Relaxed structures: amorphous SiO2/HfO2 with an oxide layer of 50% Ag and 50% C

Each slab has the added oxide between SiO2 below and HfO2 above. Learned potentials melted, quenched and relaxed it. DFT then relaxed only its middle, for up to 12 steps.

A slab (Ag4C4Hf24O106Si24), relaxed in r2SCAN:
162
Lattice="10.5 0 0 0 10.5 0 0 0 29" pbc="T T F"
O 8.751 1.072 5.04
O 0.899 1.515 5.157
O 9.747 3.645 5.247
O 7.981 8.925 5.317
O 6.188 0.344 5.517
O 9.071 6.394 5.524
O 3.649 1.097 5.572
Si 9.928 2.061 5.627
Si 7.746 10.481 5.757
O 7.373 4.471 5.896
Si 8.949 4.845 6.029
Si 2.13 1.106 6.155
Si 8.864 7.868 6.199
O 10.311 8.581 6.278
Si 5.07 1.144 6.37
O 5.533 2.681 6.536
O 1.906 10.106 6.732
Si 6.373 3.944 7.047
O 9.815 1.931 7.256
O 2.064 2.247 7.288
O 8.029 0.079 7.363
O 5.334 5.141 7.388
Si 0.784 9.171 7.415
O 9.45 4.824 7.586
O 8.181 7.773 7.684
O 4.922 0.519 7.87
O 1.421 7.861 8.1
Si 9.256 0.728 8.195
O 7.304 3.575 8.34
O 10.433 10.126 8.427
O 3.167 4.187 8.537
Si 4.35 5.271 8.656
O 3.718 6.763 8.736
Si 2.384 2.801 8.752
Si 8.524 4.52 8.891
Si 2.301 7.274 9.308
Si 7.914 7.486 9.251
Si 4.613 0.888 9.437
O 7.927 5.903 9.437
O 3.253 1.731 9.547
O 8.743 1.248 9.602
O 1.079 3.053 9.604
O 5.2 4.907 9.96
O 6.508 7.887 10.01
O 9.049 8.25 10.137
O 5.768 1.731 10.168
O 9.323 3.985 10.166
O 1.562 6.131 10.193
O 2.609 8.399 10.384
O 4.353 10.144 10.406
Si 0.168 3.416 10.854
Si 8.829 1.346 11.211
Si 3.632 9.119 11.387
O 10.225 2.062 11.626
Si 4.998 4.908 11.557
Si 6.262 7.592 11.613
Si 1.897 5.668 11.734
Si 8.965 8.792 11.671
Si 6.024 2.042 11.758
O 7.645 2.251 11.805
O 8.698 10.364 11.798
O 0.869 4.422 11.918
O 3.443 5.232 11.872
O 6.014 6.062 12.075
O 4.871 8.308 12.055
O 5.397 3.489 12.165
O 7.659 8.051 12.368
O 10.381 8.529 12.367
O 2.556 9.396 12.606
O 5.567 0.902 12.776
O 1.704 6.837 12.851
O 8.609 4.87 13.059
Si 1.312 8.409 13.12
C 8.904 3.89 13.609
O 2.655 2.195 13.758
O 9.176 2.888 14.141
Ag 3.884 0.309 14.371
Ag 6.431 1.522 14.592
O 1.082 8.789 14.655
C 2.245 2.634 14.826
Ag 8.335 6.997 14.913
O 1.848 3.875 14.971
O 5.03 6.304 14.967
C 4.538 7.347 15.071
O 4.017 8.383 15.183
O 9.568 5.07 15.68
O 6.847 8.694 15.656
O 2.205 1.863 15.892
O 7.245 2.434 16.24
Hf 0.921 4.955 16.375
Hf 0.89 8.753 16.628
O 1.766 6.853 16.653
O 9.556 7.919 16.805
Hf 8.563 3.626 16.865
C 6.764 8.94 16.856
Ag 5.199 1.65 17.115
O 0.147 3.137 17.221
O 2.417 10.002 17.362
O 6.638 10.127 17.393
O 7.384 5.194 17.605
O 10.454 10.497 17.638
Hf 1.439 1.482 17.776
O 6.812 8.001 17.812
O 2.768 4.709 17.851
O 10.34 5.546 18.109
Hf 8.662 6.755 18.168
O 3.332 1.62 18.516
Hf 2.393 6.666 18.625
O 0.93 8.112 18.808
O 8.552 3.214 18.887
O 3.746 8.044 18.909
O 5.365 2.979 19.091
Hf 3.31 9.945 19.218
Hf 3.432 3.607 19.412
Hf 6.671 4.373 19.423
Hf 6.959 9.56 19.431
Hf 10.208 9.587 19.449
O 1.394 2.831 19.458
Hf 10.328 4.083 19.482
O 8.619 8.252 19.531
O 1.466 0.157 19.883
O 8.467 0.255 19.868
O 4.944 5.359 19.886
O 5.165 10.459 19.863
O 1.566 5.471 20.015
O 8.514 5.554 19.957
O 6.775 4.248 21.549
O 3.276 9.498 21.547
O 6.78 9.497 21.548
O 10.274 9.503 21.549
O 3.274 4.246 21.552
O 10.282 4.254 21.554
O 3.277 1.524 21.744
O 6.779 1.524 21.743
O 10.277 1.531 21.74
O 3.277 6.773 21.746
O 6.779 6.774 21.744
O 10.279 6.779 21.743
Hf 1.525 0.413 22.029
Hf 5.026 0.411 22.031
Hf 8.529 0.411 22.033
Hf 1.527 5.661 22.038
Hf 5.027 5.66 22.035
Hf 8.529 5.662 22.034
Hf 3.276 2.995 23.135
Hf 6.778 2.995 23.133
Hf 10.278 2.997 23.135
Hf 3.278 8.247 23.132
Hf 6.779 8.246 23.133
Hf 10.278 8.249 23.133
O 1.527 4.29 23.514
O 5.026 4.288 23.507
O 8.525 4.289 23.505
O 1.526 9.541 23.502
O 5.027 9.539 23.504
O 8.526 9.54 23.508
O 1.525 1.847 23.559
O 5.028 1.847 23.557
O 8.529 1.848 23.561
O 1.527 7.101 23.562
O 5.028 7.098 23.558
O 8.529 7.098 23.56

A slab (Ag4C4Hf24O106Si24), relaxed in r2SCAN:
162
Lattice="10.5 0 0 0 10.5 0 0 0 30" pbc="T T F"
O 8.5 3.417 5.143
O 6.526 1.433 5.661
Si 7.221 2.867 6.062
O 3.839 0.305 6.231
O 5.876 3.805 6.275
Si 9.366 3.855 6.532
Si 5.399 0.698 6.627
O 9.153 5.465 6.685
O 0.466 3.497 6.752
O 6.089 9.77 6.895
O 1.533 9.385 7.082
Si 2.679 0.043 7.378
O 8.234 2.994 7.415
O 3.312 3.668 7.375
O 7.688 7.738 7.473
O 1.906 1.447 7.61
Si 4.943 3.433 7.586
Si 1.785 3.06 7.677
O 5.182 1.82 7.818
Si 8.811 6.591 7.805
O 10.291 7.312 7.998
Si 6.584 8.789 8.062
Si 1.046 8.331 8.261
O 2.461 7.602 8.704
O 5.242 8.067 8.685
O 3.459 9.999 8.725
O 5.672 4.279 8.766
O 8.081 5.749 9.003
O 7.314 9.8 9.111
O 1.367 3.552 9.174
Si 3.756 8.474 9.256
O 0.505 9.265 9.475
Si 6.836 4.947 9.692
O 7.561 3.89 10.699
O 6.008 5.958 10.67
Si 7.548 9.773 10.703
Si 1.712 3.558 10.759
Si 10.396 8.686 10.844
O 0.118 7.097 10.88
O 3.817 8.455 10.882
O 3.251 3.062 10.966
O 8.815 8.843 10.998
O 7.804 0.73 11.349
O 1.578 5.067 11.313
O 6.309 9.053 11.392
O 0.797 2.675 11.814
Si 0.366 5.925 11.947
O 0.646 9.51 11.984
O 9.576 4.968 12.136
Si 4.928 8.62 12.071
Si 8.163 4.19 12.189
Si 5.73 5.766 12.261
Si 3.928 3.188 12.443
O 4.647 4.61 12.566
O 4.859 1.919 12.743
O 5.156 7.179 12.801
Si 8.068 1.15 12.901
O 8.271 2.759 12.942
O 7.111 5.206 12.935
O 4.569 9.785 13.137
O 0.82 6.612 13.32
Si 1.221 2.476 13.406
Si 0.369 10.2 13.4
O 9.383 0.371 13.471
O 2.706 3.209 13.536
O 1.467 0.87 13.586
Si 5.165 0.676 13.765
O 6.811 0.656 13.812
O 0.618 9.063 14.502
O 0.386 3.011 14.659
Si 0.898 7.465 14.694
O 7.351 7.853 14.737
O 4.552 0.928 15.223
O 2.365 7.185 15.329
Ag 2.303 4.581 15.443
O 5.29 3.948 15.53
C 7.853 8.53 15.528
O 7.596 3.706 15.603
C 6.441 3.821 15.578
O 10.203 6.982 15.66
Ag 1.365 1.687 16.171
O 8.353 9.224 16.32
O 4.681 8.933 16.582
Ag 9.626 3.21 16.896
Hf 4.463 0.267 17.113
Hf 3.364 7.558 17.055
O 2.458 0.218 17.265
O 6.175 1.627 17.3
O 1.233 5.178 17.328
O 4.269 5.899 17.584
Hf 10.488 6.787 17.588
O 8.599 5.661 17.683
C 7.095 0.916 17.798
O 8.342 1.186 17.774
O 1.478 8.123 17.805
C 7.479 5.774 18.267
O 6.762 10.302 18.423
O 6.753 4.731 18.508
O 7.036 6.94 18.626
O 3.299 3.323 18.866
O 9.549 8.185 18.863
O 0.077 2.965 19.036
O 3.603 8.462 18.982
O 0.158 0.139 19.123
Hf 2.107 9.9 19.11
O 3.97 0.643 19.248
Hf 1.499 4.401 19.151
Hf 4.715 4.822 19.185
Hf 8.776 10.069 19.25
O 0.295 5.934 19.601
O 2.949 5.681 19.96
Ag 6.962 2.333 20.4
Hf 3.46 2.109 20.519
O 8.756 1.107 20.57
Hf 0.167 1.741 20.56
O 5.292 6.147 20.609
O 1.914 0.731 20.748
Hf 3.57 7.45 20.67
Hf 6.861 7.385 20.669
Hf 10.068 7.373 20.673
O 5.048 3.367 20.9
O 1.639 8.432 20.916
O 8.472 6.261 20.997
O 8.49 8.9 21.012
O 1.673 3.322 21.058
O 5.232 8.648 21.149
O 3.389 2.288 22.741
O 6.885 2.292 22.744
O 10.391 2.295 22.739
O 3.39 7.54 22.732
O 6.89 7.543 22.736
O 10.39 7.545 22.74
O 3.389 4.814 22.928
O 6.891 4.818 22.931
O 10.389 4.822 22.938
O 3.391 10.066 22.934
O 6.892 10.071 22.929
O 10.391 10.071 22.927
Hf 1.637 3.703 23.223
Hf 5.14 3.699 23.222
Hf 8.641 3.705 23.225
Hf 1.64 8.954 23.218
Hf 5.142 8.953 23.218
Hf 8.641 8.954 23.219
Hf 3.391 1.037 24.325
Hf 6.891 1.036 24.325
Hf 10.392 1.038 24.321
Hf 3.391 6.287 24.316
Hf 6.891 6.29 24.319
Hf 10.391 6.292 24.325
O 1.637 2.33 24.697
O 5.136 2.332 24.701
O 8.642 2.33 24.695
O 1.642 5.141 24.748
O 5.14 5.14 24.742
O 1.642 7.582 24.691
O 5.139 7.582 24.69
O 8.64 7.584 24.693
O 1.639 10.388 24.747
O 5.143 10.39 24.746
O 8.642 10.389 24.747
O 8.638 5.142 24.753

A slab (Ag4C4Hf24O106Si24), relaxed in r2SCAN:
162
Lattice="10.5 0 0 0 10.5 0 0 0 29" pbc="T T F"
O 1.021 2.878 5.121
O 8.848 3.365 5.101
O 8.934 8.699 5.249
O 9.662 0.844 5.252
O 3.728 3.622 5.287
O 1.872 5.429 5.308
O 8.555 5.945 5.331
O 5.6 1.878 5.589
Si 10.038 2.383 5.641
O 6.349 4.383 5.583
Si 2.183 3.877 5.717
Si 7.954 4.515 5.847
O 3.03 7.819 5.935
Si 5.149 3.364 6.035
Si 8.817 10.15 5.984
Si 9.135 7.288 6.05
O 4.617 9.996 6.104
O 7.244 10.468 6.1
O 0.26 7.228 6.228
Si 1.817 6.752 6.263
Si 5.798 0.552 6.48
Si 4.233 8.568 6.77
O 5.679 7.827 6.965
O 10.024 2.492 7.269
O 2.139 3.711 7.338
O 8.223 7.359 7.409
O 8.171 4.303 7.463
O 9.385 9.998 7.485
O 4.959 3.397 7.663
O 2.187 6.271 7.775
O 5.723 0.973 8.062
Si 6.803 7.678 8.134
Si 9.48 3.697 8.211
O 0.044 4.913 8.314
O 3.749 8.803 8.284
O 1.15 9.013 8.282
Si 1.66 4.864 8.37
Si 5.318 2.355 8.848
Si 10.202 9.527 8.766
O 6.348 6.491 9.148
O 6.942 9.001 9.072
Si 2.489 9.051 9.178
O 2.569 0.066 9.725
O 10.425 0.322 9.709
O 6.539 2.975 9.717
O 9.415 3.199 9.781
O 2.345 4.806 9.822
O 9.38 8.542 9.768
O 4.114 2.223 9.937
O 2.424 7.963 10.349
O 1.289 2.282 10.435
Si 7.907 8.905 10.394
Si 1.284 0.674 10.488
Si 6.25 6.576 10.772
Si 10.455 3.043 11.044
O 4.799 7.111 11.247
Si 6.599 3.511 11.257
O 7.381 7.637 11.276
O 7.887 10.24 11.279
Si 2.099 4.769 11.421
O 6.541 5.114 11.35
Si 3.968 2.367 11.562
O 0.505 4.467 11.62
Si 3.287 7.505 11.634
O 1.298 10.424 11.932
O 7.876 2.913 11.972
O 2.954 3.546 12.04
O 5.393 2.856 12.111
O 2.522 6.157 12.151
O 3.636 0.946 12.253
O 10.168 2.067 12.33
Hf 8.387 1.139 12.577
O 3.273 8.766 12.661
Si 2.651 10.277 12.84
O 9.642 9.773 13.691
C 9.645 8.614 13.861
O 9.666 7.478 14.035
O 7.511 0.986 14.24
Ag 0.77 2.534 14.291
O 2.294 0.057 14.368
O 2.572 4.584 14.81
C 2.35 5.715 14.996
O 5.301 5.772 15.113
O 2.109 6.828 15.185
Ag 5.178 7.87 15.391
O 10.098 4.276 15.525
O 5.012 10.056 15.588
O 4.664 2.14 15.658
Hf 6.4 0.993 15.89
Hf 3.293 0.461 16.081
Hf 5.357 4.208 16.125
Ag 10.355 0.583 16.166
O 7.052 3.001 16.206
O 1.686 1.991 16.311
O 7.639 9.73 16.417
C 10.172 4.509 16.709
O 9.624 9.1 17.216
O 2.881 9.292 17.183
C 8.307 9.09 17.253
O 0.81 4.734 17.386
O 3.789 4.442 17.508
O 9.134 4.6 17.545
O 9.153 1.674 17.857
Hf 2.34 3.082 17.851
O 6.296 4.872 17.872
O 6.364 1.184 18.011
O 3.482 1.431 17.956
Hf 7.57 3.012 18.173
O 7.844 8.37 18.22
O 1.066 7.335 18.983
Hf 2.595 8.689 18.965
O 0.993 10.008 19.196
O 0.938 2.987 19.284
Hf 4.862 4.84 19.279
Ag 5.891 8.107 19.317
Hf 9.89 8.39 19.273
Hf 10.312 1.177 19.358
Hf 4.889 1.44 19.364
Hf 10.238 4.85 19.354
O 6.129 3.117 19.623
O 3.923 6.707 19.664
O 3.632 3.203 19.785
O 8.932 3.377 19.82
O 9.143 6.532 19.803
O 3.875 10.113 19.848
O 9.002 10.199 19.881
O 4.981 1.42 21.473
O 10.228 1.417 21.453
O 4.979 4.918 21.472
O 10.228 4.912 21.457
O 4.981 8.414 21.471
O 10.229 8.418 21.455
O 7.7 8.413 21.647
O 2.453 1.416 21.66
O 7.7 1.413 21.657
O 2.454 4.912 21.662
O 7.699 4.915 21.65
O 2.455 8.417 21.661
Hf 8.817 3.164 21.935
Hf 8.819 6.664 21.935
Hf 8.817 10.164 21.934
Hf 3.571 3.164 21.958
Hf 3.572 6.665 21.955
Hf 3.569 10.167 21.954
Hf 0.976 1.414 23.043
Hf 0.98 4.911 23.045
Hf 0.98 8.415 23.042
Hf 6.237 8.411 23.05
Hf 6.236 1.412 23.054
Hf 6.236 4.913 23.051
O 4.941 3.168 23.431
O 10.186 3.163 23.41
O 4.94 6.665 23.431
O 10.187 6.665 23.409
O 4.94 10.167 23.426
O 10.184 10.169 23.408
O 2.128 3.161 23.479
O 7.384 3.165 23.468
O 2.127 6.664 23.472
O 7.385 6.664 23.466
O 2.125 10.164 23.475
O 7.384 10.158 23.468

A slab (Ag4C4Hf24O106Si24), relaxed in r2SCAN:
162
Lattice="10.5 0 0 0 10.5 0 0 0 30" pbc="T T F"
O 0.058 4.29 5.425
O 0.013 8.662 5.417
O 9.067 2.102 5.533
O 8.322 10.027 5.495
O 1.52 6.485 5.667
O 8.272 7.332 5.69
O 6.614 1.457 5.814
O 2.605 4.09 5.79
O 2.578 8.879 5.756
O 8.034 4.657 5.887
Si 9.26 3.594 6.093
Si 1.286 8.006 6.145
Si 9.034 8.709 6.066
Si 8.101 0.973 6.169
Si 1.323 4.971 6.164
O 4.821 10.1 6.18
O 4.25 2.17 6.274
O 4.728 7.453 6.311
O 4.949 4.838 6.612
Si 3.943 8.838 6.606
Si 5.319 1.043 6.67
Si 3.852 3.66 6.702
Si 8.076 6.075 6.694
Si 5.199 6.271 7.317
O 6.773 6.34 7.578
O 9.481 3.463 7.711
O 9.126 8.83 7.691
O 8.233 0.871 7.792
O 1.112 4.947 7.792
O 9.29 6.03 7.775
O 1.049 8.034 7.757
O 3.565 8.89 8.185
O 5.707 0.946 8.26
O 3.523 3.583 8.262
Si 10.117 4.784 8.415
Si 10.39 8.672 8.693
O 4.507 6.543 8.764
Si 7.152 0.854 9.011
O 1.491 1.993 9.039
O 0.369 10.1 9.329
Si 3.842 7.873 9.407
Si 2.772 2.922 9.476
O 7.354 2.157 9.942
O 10.062 7.712 9.938
O 10.096 4.663 10.006
O 7.349 10.069 10.019
Si 0.711 0.994 10.072
O 3.755 1.901 10.29
O 2.59 7.38 10.323
O 4.736 8.783 10.409
O 2.424 4.121 10.508
O 9.857 1.686 10.61
Si 8.399 2.097 11.175
O 1.675 0.809 11.392
Si 9.842 7.641 11.536
O 4.866 4.544 11.615
Si 9.693 4.671 11.587
Si 7.587 9.871 11.641
Si 3.153 1.455 11.734
O 8.446 3.596 11.802
Si 3.327 4.311 11.865
O 9.156 6.201 11.868
Si 2.396 7.244 11.927
O 8.827 8.852 11.938
Si 4.657 9.281 11.942
O 7.93 0.886 12.182
O 0.846 7.686 12.245
O 4.086 0.255 12.293
O 6.236 9.287 12.38
O 2.701 5.747 12.535
O 3.075 2.825 12.639
O 0.333 4.245 12.618
O 3.569 8.215 12.633
Ag 6.322 5.361 12.775
Ag 10.327 2.599 13.921
Ag 0.79 5.493 14.38
Ag 4.536 6.686 14.359
O 6.98 6.528 14.488
O 9.133 7.148 14.681
C 7.909 7.153 15.07
O 9.245 9.934 15.346
O 9.114 1.674 15.401
O 6.796 3.712 15.403
C 8.629 0.517 15.673
C 7.868 4.037 15.652
O 8.934 4.404 15.871
O 1.088 6.765 16.178
O 7.724 7.833 16.195
O 7.491 0.443 16.304
O 4.494 7.886 16.274
Hf 9.997 8.186 16.337
O 1.284 9.319 16.312
O 1.808 1.648 16.64
O 1.148 3.797 16.848
Hf 2.695 8.024 16.96
C 1.05 2.563 17.129
O 6.04 5.846 17.565
O 5.144 2.53 17.716
Hf 6.107 7.863 17.672
O 9.776 6.762 17.93
O 9.928 9.461 17.938
Hf 1.043 0.094 17.996
Hf 6.469 1.112 18.026
O 0.133 2.136 18.003
O 5.437 9.837 17.984
Hf 0.746 5.433 18.058
O 2.609 6.369 18.063
O 7.538 2.992 18.379
O 2.707 9.559 18.455
Hf 5.895 4.164 18.592
O 8.283 0.708 19
O 7.697 8.07 19.042
O 9.698 4.516 19.09
O 4.738 7.762 19.297
Hf 9.085 2.521 19.509
Hf 8.74 6.328 19.805
Hf 9.061 9.489 19.797
Hf 4.348 9.734 19.786
O 0.373 0.402 19.949
Hf 3.358 6.217 19.939
O 5.658 0.825 20.002
O 4.546 4.482 19.991
O 1.628 4.992 19.992
O 7.122 4.938 20.243
O 10.089 7.893 20.368
O 2.334 7.654 20.756
O 7.902 2.196 21.166
O 2.995 0.009 21.276
O 10.419 2.667 21.286
O 9.965 5.746 21.472
O 7.861 6.997 21.546
O 8.034 9.827 21.602
O 4.445 6.211 21.662
O 5.349 9.585 21.743
Hf 1.238 1.034 21.943
Hf 0.952 4.38 21.908
Hf 5.936 4.692 21.928
Hf 6.378 0.931 22.011
O 5.242 2.77 22.083
Hf 0.844 7.641 22.165
O 0.386 9.61 22.279
O 2.265 2.93 22.435
Hf 6.516 8.114 22.69
Hf 8.936 2.615 22.853
O 1.88 5.836 22.914
O 7.569 4.111 22.975
Hf 8.725 5.923 23.07
Hf 3.724 9.75 23.146
Hf 9.109 9.894 23.312
O 6.446 6.186 23.377
O 2.428 8.164 23.372
O 7.758 1.072 23.519
O 10.257 1.166 23.464
Hf 3.851 2.521 23.516
O 10.032 4.304 23.496
Hf 3.734 6.424 23.477
O 5.042 0.831 23.637
O 9.808 7.583 23.556
O 2.529 0.813 23.676
O 4.813 8.136 23.91
O 4.182 4.471 23.991
O 7.575 8.872 24.083

A slab (Ag4C4Hf24O106Si24), relaxed in r2SCAN:
162
Lattice="10.5 0 0 0 10.5 0 0 0 29" pbc="T T F"
O 4.976 3.59 5.065
O 7.311 4.863 5.117
O 5.118 6.359 5.125
O 6.064 8.851 5.177
O 5.819 0.955 5.266
O 8.28 0.032 5.398
O 0.345 1.408 5.444
O 8.697 2.614 5.371
O 3.318 1.573 5.543
Si 5.746 4.946 5.581
Si 4.845 2.131 5.817
O 3.46 8.271 5.78
Si 6.719 10.214 5.802
Si 9.296 1.217 5.947
Si 8.514 4.124 5.929
O 9.864 5.05 5.875
Si 5.002 7.804 5.855
Si 1.825 1.175 6.121
O 1.703 10.051 6.127
O 1.164 7.209 6.332
Si 2.095 8.552 6.607
Si 0.31 5.913 6.906
O 5.679 4.941 7.214
O 5.481 2.404 7.327
O 1.847 2.175 7.409
O 7.958 3.794 7.425
O 6.62 9.999 7.439
O 5.318 7.782 7.455
O 9.252 0.925 7.577
O 1.253 4.799 7.639
Si 6.4 3.652 7.898
O 9.771 6.56 7.932
O 2.117 8.838 8.206
Si 1.799 3.466 8.388
Si 5.643 9.071 8.388
O 8.858 8.914 8.606
O 4.357 10.012 8.706
Si 8.972 0.021 8.887
O 3.148 3.884 9.215
Si 9.401 7.494 9.172
Si 2.885 9.737 9.299
O 6.532 3.637 9.472
O 0.784 2.82 9.553
O 10.314 0.252 9.735
O 2.327 0.686 9.723
O 7.75 0.536 9.843
O 6.073 8.497 9.841
O 8.255 6.649 9.937
Si 0.916 1.332 10.198
O 0.123 7.75 10.214
O 2.839 8.814 10.588
O 3.34 6.089 10.658
Si 3.404 4.445 10.761
Si 6.425 3.729 11.065
O 4.895 4.119 11.349
Si 7.375 0.756 11.423
Si 3.141 7.489 11.434
Si 8.073 6.371 11.518
Si 5.975 8.536 11.475
O 6.766 2.249 11.654
O 7.438 4.872 11.688
O 0.738 1.215 11.823
O 2.36 3.773 11.756
Si 0.205 7.713 11.848
O 6.303 10.093 11.873
O 7.097 7.535 12.081
O 4.574 7.949 12.096
O 9.54 6.601 12.232
O 8.689 0.64 12.35
O 1.738 7.308 12.287
O 10.395 9.173 12.457
Si 10.219 0.269 12.742
Ag 1.338 4.82 13.193
Ag 2.036 2.257 13.595
O 9.128 3.663 14.019
O 0.126 0.65 14.243
C 8.504 4.562 14.427
O 0.379 5.951 14.606
O 7.839 5.427 14.825
O 4.113 1.6 15.078
O 4.306 5.968 15.356
C 5.081 1.19 15.555
Ag 0.187 2.451 15.789
C 4.961 5.124 15.769
C 0.864 5.913 15.79
O 6.072 0.762 15.985
Ag 10.392 10.039 16.039
O 5.637 4.219 16.078
O 1.101 4.735 16.327
O 1.075 7.037 16.366
O 2.466 2.379 18.115
O 7.722 2.419 18.099
O 10.488 2.374 18.072
O 2.445 9.45 18.135
O 7.727 9.396 18.113
O 10.466 9.467 18.051
O 5.257 2.385 18.199
O 2.522 5.897 18.218
O 5.271 5.946 18.195
O 7.714 5.915 18.151
O 5.268 9.392 18.197
O 0.018 5.893 18.388
Hf 1.334 7.599 18.444
Hf 6.559 0.655 18.548
Hf 1.329 4.211 18.481
Hf 6.555 4.154 18.524
Hf 1.366 0.674 18.58
Hf 6.563 7.666 18.584
Hf 9.152 2.418 19.639
Hf 3.893 2.418 19.673
Hf 3.907 5.911 19.69
Hf 9.101 5.905 19.715
Hf 3.886 9.398 19.667
Hf 9.15 9.406 19.651
O 8.029 0.663 19.922
O 2.79 4.139 19.934
O 8.005 4.137 19.942
O 2.792 7.671 19.915
O 2.788 0.667 19.987
O 8.007 7.681 19.974
O 0.055 0.658 20.117
O 5.32 0.652 20.138
O 0.05 4.055 20.127
O 5.318 4.155 20.131
O 0.054 7.772 20.097
O 5.313 7.665 20.161
O 4.153 2.411 21.819
O 9.404 2.407 21.818
O 4.156 5.904 21.813
O 9.403 5.909 21.813
O 4.153 9.42 21.811
O 9.402 9.419 21.809
O 1.429 2.409 22.017
O 6.679 2.406 22.007
O 1.426 5.906 22.011
O 6.677 5.902 22.014
O 1.426 9.41 22.007
O 6.676 9.405 22.011
Hf 0.31 0.659 22.302
Hf 5.56 0.656 22.299
Hf 0.312 4.155 22.305
Hf 5.561 4.152 22.304
Hf 0.313 7.659 22.297
Hf 5.566 7.654 22.301
Hf 2.897 2.407 23.404
Hf 8.144 2.403 23.4
Hf 2.898 5.906 23.396
Hf 8.148 5.903 23.399
Hf 2.897 9.411 23.395
Hf 8.149 9.408 23.396
O 1.744 0.656 23.828
O 4.186 0.659 23.773
O 6.993 0.656 23.825
O 9.435 0.655 23.774
O 1.748 4.16 23.831
O 4.188 4.158 23.777
O 6.996 4.151 23.829
O 9.436 4.158 23.773
O 1.751 7.659 23.819
O 4.19 7.66 23.766
O 7.001 7.654 23.825
O 9.44 7.66 23.767

A slab (Ag4C4Hf24O106Si24), relaxed in r2SCAN:
162
Lattice="10.5 0 0 0 10.5 0 0 0 30" pbc="T T F"
O 4.485 0.013 5.064
O 4.401 7.62 5.127
O 4.502 2.638 5.611
O 2.312 8.982 5.704
Si 3.951 9.093 5.663
O 3.802 5.15 5.806
Si 5.057 1.201 6.061
O 6.688 1.162 6.226
O 2.048 3.235 6.439
Si 4.222 6.594 6.407
Si 3.596 3.694 6.455
O 0.42 6.954 6.841
Si 1.615 8.083 6.913
O 8.996 0.065 7.113
O 10.227 4.294 7.064
O 5.656 6.439 7.15
O 4.698 9.013 7.127
O 8.428 6.353 7.34
O 2.917 7.122 7.322
Si 7.608 0.792 7.542
Si 0.862 3.185 7.539
O 4.47 0.941 7.578
Si 9.959 5.845 7.58
O 0.477 1.61 7.722
O 0.916 9.347 7.714
Si 10.395 0.1 7.975
O 4.059 3.789 8.002
Si 6.963 6.134 8.042
O 6.933 4.547 8.333
Si 5.059 10.08 8.275
O 8.03 2.126 8.414
O 6.671 10.283 8.441
O 1.39 3.783 8.965
O 10.146 5.702 9.211
Si 7.256 3.295 9.299
O 6.645 7.055 9.319
Si 4.354 3.216 9.478
O 5.841 2.58 9.616
O 4.294 9.65 9.577
O 10.03 10.424 9.571
O 3.424 2.01 10.041
Si 0.806 4.855 10.013
O 1.896 5.993 10.394
O 8.419 8.523 10.389
O 4.296 4.445 10.562
O 0.627 8.276 10.627
O 7.853 3.919 10.697
Si 7.086 7.683 10.725
Si 9.83 9.254 10.675
Si 4.369 9.226 11.12
O 0.388 3.959 11.283
Si 1.799 7.358 11.251
O 3.231 8.103 11.342
O 5.857 8.578 11.373
Si 3.308 1.57 11.603
O 7.486 6.459 11.699
O 3.975 0.106 11.904
O 1.75 1.671 11.96
Si 7.584 4.847 12.062
O 9.672 1.747 12.197
Si 4.487 4.273 12.171
O 9.693 9.669 12.237
Si 0.497 2.676 12.311
O 4.148 2.682 12.494
O 6.054 4.452 12.585
O 1.399 6.914 12.768
O 3.473 5.243 12.954
Si 9.255 0.476 13.142
O 8.709 4.779 13.188
Ag 9.459 7.35 13.381
O 7.694 0.531 13.588
O 0.682 3.235 13.785
Si 2.426 6.166 13.831
Ag 6.07 2.172 13.89
O 5.104 9.4 14.339
O 6.396 7.468 14.363
C 5.74 8.427 14.356
O 9.956 0.347 14.591
O 3.199 7.215 14.771
Hf 9.912 4.264 14.928
O 1.516 5.409 14.94
O 2.554 1.3 15.079
C 3.037 2.344 15.225
O 8.642 2.836 15.223
O 3.579 3.359 15.372
O 9.187 6.296 15.485
Hf 8.314 0.967 15.643
O 6.384 1.617 16.107
Ag 4.549 0.101 16.416
O 7.443 9.53 16.467
Hf 2.582 6.401 16.567
C 9.664 6.681 16.622
O 4.527 5.945 16.844
O 0.393 7.058 16.765
O 10.308 4.225 16.891
Ag 6.779 6.475 16.893
O 8.652 1.361 17.705
O 8.945 6.753 17.661
C 7.235 9.569 17.71
O 2.468 4.735 17.76
Hf 6.652 2.258 18.009
O 1.415 2.022 18.103
O 4.519 2.484 18.139
O 6.498 4.198 18.074
O 0.093 9.543 18.141
Hf 4.489 4.531 18.227
O 2.274 7.589 18.177
O 3.225 10.386 18.199
O 6.379 10.443 18.258
Hf 0.711 4.011 18.603
O 7.844 8.878 18.576
Hf 10.366 0.876 18.781
Hf 0.274 7.732 18.89
O 5.017 7.986 18.879
Hf 3.082 1.539 19.319
Hf 3.305 8.856 19.436
O 10.044 2.773 19.847
O 0.4 5.73 19.764
O 6.84 1.813 20.029
O 4.514 5.249 20.094
O 2.09 3.459 20.208
Hf 7.391 10.293 20.181
O 1.444 8.506 20.382
O 9.314 10.453 20.382
O 1.392 0.812 20.48
Hf 5.577 7.014 20.463
O 3.856 10.483 20.698
O 4.361 2.469 20.822
O 9.599 7.678 21.026
O 6.863 8.538 21.06
O 4.032 7.785 21.34
Hf 0.615 2.471 21.545
Hf 3.392 4.165 21.659
Hf 6.037 2.377 21.922
Hf 0.3 6.064 21.885
Hf 0.196 9.449 21.856
O 6.69 6.164 21.983
O 6.87 0.383 22.09
O 2.325 5.753 22.234
Hf 3.229 0.662 22.469
O 10.418 4.087 22.516
O 10.377 0.919 22.612
O 2.476 2.59 22.642
Hf 8.091 7.705 22.551
O 5.11 4.214 22.744
O 7.898 2.794 22.807
O 1.943 9.717 22.773
O 0.857 7.628 23.021
Hf 2.948 7.786 23.024
O 9.033 9.385 23.168
O 4.945 1.405 23.293
O 9.154 6.127 23.257
Hf 8.666 1.043 23.727
O 4.065 9.519 23.725
Hf 5.984 9.97 23.706
Hf 5.752 5.928 23.767
Hf 8.791 4.17 23.942
O 6.55 7.998 23.877
O 3.998 6.659 24.269
O 7.137 4.929 24.741
O 9.389 2.514 24.846
O 7.224 0.351 24.897
